Relaxed structures from a DFT study of N on Si's site in Si3N4 (P63/m)

They can include metastable forms, forms that only their symmetry keeps from distorting, and reference structures, such as a clean host or a free molecule. Many lattices were held, and may come from another functional. Learned potentials proposed many of the starting structures, and made any amorphous part.

A supercell with the defect (49 N and 35 Si atoms, charge +2, net moment 1 μB), relaxed in r2SCAN:
84
Lattice="3.8027 -6.5865 -5.8122 3.8027 6.5865 -5.8122 7.6055 0 5.8122" pbc="T T T"
N 6.228 -1.945 -9.454
N 6.57 2.203 -9.43
Si 9.987 -1.219 -8.072
Si 5.388 -1.502 -7.981
Si 7.385 2.661 -7.974
N 10.012 -0.242 -6.639
Si 9.832 1.483 -6.567
Si 7.796 -2.683 -6.519
N 6.22 -1.975 -6.532
Si 5.184 1.159 -6.529
N 6.586 2.172 -6.529
N 5.139 -4.521 -5.085
Si 3.532 -3.86 -5.078
N 8.618 -2.182 -5.089
N 11.408 -2.201 -5.131
Si 5.388 -1.511 -5.074
Si 12.979 -1.501 -5.093
Si 10.024 -1.163 -5.123
N 5.199 0.21 -5.081
N 12.814 0.216 -5.086
N 8.99 1.843 -5.108
Si 7.442 2.603 -5.09
N 7.705 4.3 -5.082
N 4.839 4.641 -5.089
N 5.596 5.757 -5.086
N 3.789 -2.163 -5.04
N 5.944 6.33 -3.897
Si 5.987 -4.98 -3.684
N 3.81 2.229 -3.666
N 7.593 -4.406 -3.649
N 10.391 -4.406 -3.635
Si 7.817 -2.668 -3.623
N 6.219 -1.977 -3.619
N 10.025 -0.232 -3.647
Si 5.185 1.159 -3.638
Si 12.783 1.161 -3.628
Si 9.83 1.485 -3.643
N 6.591 2.164 -3.645
N 11.404 2.196 -3.629
Si 3.978 3.926 -3.59
N 2.397 -0.203 -3.539
N 7.603 4.399 -2.322
N 5.169 -4.653 -2.209
Si 11.186 -3.912 -2.174
N 8.639 -2.183 -2.181
N 11.42 -2.203 -2.173
Si 5.409 -1.498 -2.163
Si 10.039 -1.158 -2.177
N 5.173 0.218 -2.179
N 12.809 0.218 -2.171
N 8.999 1.973 -2.185
Si 7.41 2.653 -2.206
N 4.798 4.388 -2.175
Si 9.203 5.094 -2.208
Si 2.386 -1.201 -2.105
N 3.8 -2.183 -2.046
Si 11.586 3.929 -0.781
Si 8.975 -5.423 -0.729
N 7.598 -4.387 -0.736
N 10.374 -4.4 -0.723
Si 7.831 -2.672 -0.729
N 6.264 -1.939 -0.733
N 10.013 -0.194 -0.712
Si 5.198 1.158 -0.726
Si 9.818 1.527 -0.716
Si 2.179 1.6 -0.674
N 3.788 2.172 -0.725
N 6.591 2.19 -0.744
N 11.421 2.235 -0.68
N 10.026 4.642 -0.733
N 2.143 -0.253 -0.461
N 8.639 -2.173 0.73
Si 5.432 -1.507 0.721
N 5.204 0.212 0.72
N 8.983 1.963 0.744
Si 7.398 2.67 0.721
Si 10.021 -1.127 0.762
Si 7.815 -2.684 2.157
N 6.263 -1.936 2.181
Si 5.193 1.159 2.168
Si 9.816 1.522 2.199
N 8.615 -2.188 3.628
N 5.181 0.218 3.622
N 8.976 1.942 3.664

A supercell with the defect (49 N and 35 Si atoms, charge +2, net moment 1 μB), relaxed in HSE06:
84
Lattice="3.8027 -6.5865 -5.8122 3.8027 6.5865 -5.8122 7.6055 0 5.8122" pbc="T T T"
N 6.228 -1.944 -9.455
N 6.569 2.203 -9.431
Si 9.986 -1.22 -8.072
Si 5.388 -1.503 -7.981
Si 7.386 2.664 -7.975
N 10.012 -0.242 -6.641
Si 9.834 1.484 -6.568
Si 7.796 -2.687 -6.517
N 6.22 -1.978 -6.533
Si 5.185 1.158 -6.528
N 6.588 2.17 -6.53
N 5.136 -4.519 -5.085
Si 3.529 -3.857 -5.079
N 8.618 -2.183 -5.088
N 11.407 -2.2 -5.132
Si 5.388 -1.513 -5.074
Si 12.977 -1.502 -5.093
Si 10.024 -1.162 -5.124
N 5.201 0.209 -5.08
N 12.815 0.216 -5.086
N 8.995 1.842 -5.109
Si 7.445 2.595 -5.091
N 7.706 4.297 -5.081
N 4.842 4.657 -5.088
N 5.578 5.767 -5.085
N 3.788 -2.161 -5.04
N 5.933 6.327 -3.909
Si 5.985 -4.975 -3.686
N 7.594 -4.41 -3.651
N 3.812 2.23 -3.667
N 10.392 -4.405 -3.636
Si 7.819 -2.671 -3.623
N 6.219 -1.981 -3.62
N 10.024 -0.232 -3.648
Si 5.186 1.157 -3.636
Si 12.783 1.16 -3.627
Si 9.831 1.485 -3.642
N 6.592 2.163 -3.646
N 11.406 2.195 -3.627
Si 3.976 3.926 -3.588
N 2.396 -0.202 -3.537
N 7.601 4.4 -2.327
N 5.169 -4.653 -2.21
Si 11.185 -3.91 -2.174
N 8.64 -2.184 -2.181
N 11.42 -2.202 -2.174
Si 5.408 -1.502 -2.163
Si 10.04 -1.157 -2.177
N 5.175 0.216 -2.178
N 12.809 0.217 -2.17
N 9 1.975 -2.184
Si 7.41 2.657 -2.207
N 4.797 4.387 -2.174
Si 9.201 5.091 -2.209
Si 2.386 -1.202 -2.105
N 3.799 -2.182 -2.042
Si 11.585 3.931 -0.781
Si 8.976 -5.424 -0.729
N 7.6 -4.388 -0.737
N 10.374 -4.399 -0.724
Si 7.833 -2.673 -0.729
N 6.263 -1.945 -0.735
N 10.013 -0.192 -0.713
Si 5.201 1.156 -0.725
Si 9.819 1.53 -0.715
Si 2.177 1.603 -0.672
N 3.789 2.168 -0.724
N 6.592 2.192 -0.746
N 11.423 2.238 -0.675
N 10.025 4.642 -0.734
N 2.133 -0.256 -0.449
N 8.64 -2.173 0.73
Si 5.438 -1.509 0.721
N 5.211 0.21 0.721
N 8.984 1.965 0.745
Si 7.398 2.671 0.72
Si 10.021 -1.125 0.762
Si 7.817 -2.685 2.158
N 6.262 -1.941 2.181
Si 5.197 1.157 2.168
Si 9.817 1.525 2.2
N 8.615 -2.187 3.629
N 5.185 0.216 3.622
N 8.977 1.944 3.665

A supercell with the defect (49 N and 35 Si atoms, charge +2, net moment 1 μB), relaxed in PBEsol:
84
Lattice="3.8027 -6.5865 -5.8122 3.8027 6.5865 -5.8122 7.6055 0 5.8122" pbc="T T T"
N 6.236 -1.957 -9.456
N 6.554 2.201 -9.429
Si 9.996 -1.195 -8.085
Si 5.397 -1.518 -7.982
Si 7.368 2.662 -7.972
N 10.018 -0.227 -6.642
Si 9.824 1.501 -6.566
Si 7.814 -2.69 -6.523
N 6.23 -1.992 -6.534
Si 5.173 1.145 -6.528
N 6.566 2.175 -6.527
N 5.127 -4.516 -5.086
Si 3.514 -3.86 -5.078
N 8.631 -2.181 -5.09
N 11.406 -2.199 -5.139
Si 5.398 -1.53 -5.075
Si 12.985 -1.515 -5.094
Si 10.031 -1.147 -5.127
N 5.196 0.193 -5.082
N 12.809 0.204 -5.086
N 8.976 1.857 -5.108
Si 7.424 2.625 -5.089
N 7.678 4.32 -5.076
N 4.852 4.647 -5.089
N 5.628 5.754 -5.086
N 3.792 -2.164 -5.034
N 5.952 6.339 -3.899
Si 5.981 -4.974 -3.685
N 3.811 2.228 -3.671
N 7.593 -4.41 -3.648
N 10.378 -4.407 -3.636
Si 7.834 -2.675 -3.623
N 6.228 -1.995 -3.618
N 10.03 -0.218 -3.649
Si 5.174 1.145 -3.639
Si 12.771 1.149 -3.627
Si 9.821 1.502 -3.642
N 6.573 2.164 -3.646
N 11.403 2.198 -3.626
Si 3.999 3.927 -3.6
N 2.408 -0.189 -3.535
N 7.604 4.4 -2.334
N 5.157 -4.647 -2.209
Si 11.171 -3.912 -2.173
N 8.653 -2.18 -2.181
N 11.422 -2.204 -2.174
Si 5.418 -1.515 -2.161
Si 10.049 -1.144 -2.177
N 5.168 0.202 -2.18
N 12.806 0.204 -2.171
N 8.989 1.985 -2.184
Si 7.393 2.656 -2.209
N 4.813 4.393 -2.178
Si 9.214 5.08 -2.209
Si 2.398 -1.178 -2.093
N 3.802 -2.183 -2.035
Si 11.607 3.93 -0.772
Si 8.963 -5.435 -0.729
N 7.596 -4.384 -0.734
N 10.359 -4.403 -0.724
Si 7.848 -2.672 -0.725
N 6.271 -1.951 -0.728
N 10.021 -0.18 -0.712
Si 5.191 1.145 -0.727
Si 9.813 1.543 -0.716
Si 2.175 1.605 -0.674
N 3.79 2.168 -0.73
N 6.577 2.19 -0.746
N 11.421 2.235 -0.676
N 10.034 4.632 -0.733
N 2.155 -0.245 -0.458
N 8.658 -2.169 0.731
Si 5.419 -1.526 0.723
N 5.198 0.199 0.719
N 8.974 1.973 0.744
Si 7.383 2.673 0.72
Si 10.034 -1.111 0.766
Si 7.833 -2.682 2.16
N 6.273 -1.944 2.178
Si 5.185 1.146 2.167
Si 9.812 1.538 2.199
N 8.63 -2.179 3.631
N 5.174 0.205 3.622
N 8.966 1.945 3.664

A supercell with the defect (49 N and 35 Si atoms, charge +2, net moment 1 μB), relaxed in RPBE:
84
Lattice="3.8027 -6.5865 -5.8122 3.8027 6.5865 -5.8122 7.6055 0 5.8122" pbc="T T T"
N 6.236 -1.953 -9.456
N 6.558 2.199 -9.429
Si 9.994 -1.198 -8.081
Si 5.397 -1.515 -7.982
N 8.959 1.936 -8.02
Si 7.371 2.662 -7.972
N 10.016 -0.229 -6.641
Si 9.824 1.497 -6.565
Si 7.811 -2.687 -6.522
N 6.23 -1.986 -6.534
Si 5.176 1.147 -6.528
N 6.57 2.173 -6.527
N 5.129 -4.514 -5.086
Si 3.516 -3.859 -5.078
N 8.628 -2.177 -5.09
N 11.407 -2.2 -5.138
Si 5.398 -1.526 -5.075
Si 12.984 -1.513 -5.094
Si 10.03 -1.149 -5.126
N 5.202 0.196 -5.082
N 12.814 0.206 -5.086
N 8.975 1.849 -5.107
Si 7.427 2.618 -5.089
N 7.682 4.316 -5.078
N 4.846 4.64 -5.089
N 5.618 5.756 -5.086
N 3.791 -2.163 -5.034
N 5.948 6.342 -3.891
Si 5.981 -4.972 -3.684
N 3.81 2.227 -3.671
N 7.594 -4.409 -3.648
N 10.381 -4.411 -3.636
Si 7.831 -2.672 -3.623
N 6.228 -1.988 -3.618
N 10.027 -0.221 -3.648
Si 5.177 1.146 -3.639
Si 12.774 1.15 -3.627
Si 9.822 1.497 -3.642
N 6.577 2.162 -3.646
N 11.403 2.198 -3.627
Si 3.994 3.925 -3.597
N 2.403 -0.191 -3.536
N 7.604 4.4 -2.333
Si 11.173 -3.914 -2.174
N 8.65 -2.178 -2.181
N 11.422 -2.204 -2.174
Si 5.418 -1.511 -2.161
Si 10.047 -1.147 -2.177
N 5.171 0.205 -2.18
N 12.811 0.206 -2.171
N 8.989 1.98 -2.185
Si 7.395 2.655 -2.208
N 4.81 4.395 -2.177
Si 9.212 5.083 -2.209
Si 2.395 -1.181 -2.097
N 3.802 -2.182 -2.036
Si 11.602 3.929 -0.775
Si 8.966 -5.433 -0.728
N 7.596 -4.384 -0.733
N 10.363 -4.406 -0.723
Si 7.845 -2.671 -0.726
N 6.273 -1.944 -0.729
N 10.016 -0.183 -0.712
Si 5.193 1.146 -0.726
Si 9.812 1.539 -0.716
Si 2.175 1.607 -0.675
N 3.79 2.169 -0.73
N 6.581 2.187 -0.745
N 11.42 2.233 -0.677
N 10.034 4.635 -0.734
N 2.151 -0.242 -0.466
N 8.654 -2.167 0.731
Si 5.424 -1.522 0.722
N 5.199 0.2 0.72
N 8.973 1.967 0.744
Si 7.385 2.67 0.72
Si 10.031 -1.113 0.765
Si 7.831 -2.682 2.159
N 6.274 -1.939 2.178
Si 5.187 1.147 2.167
Si 9.811 1.534 2.198
N 8.627 -2.179 3.63
N 5.177 0.207 3.623
N 8.965 1.942 3.663
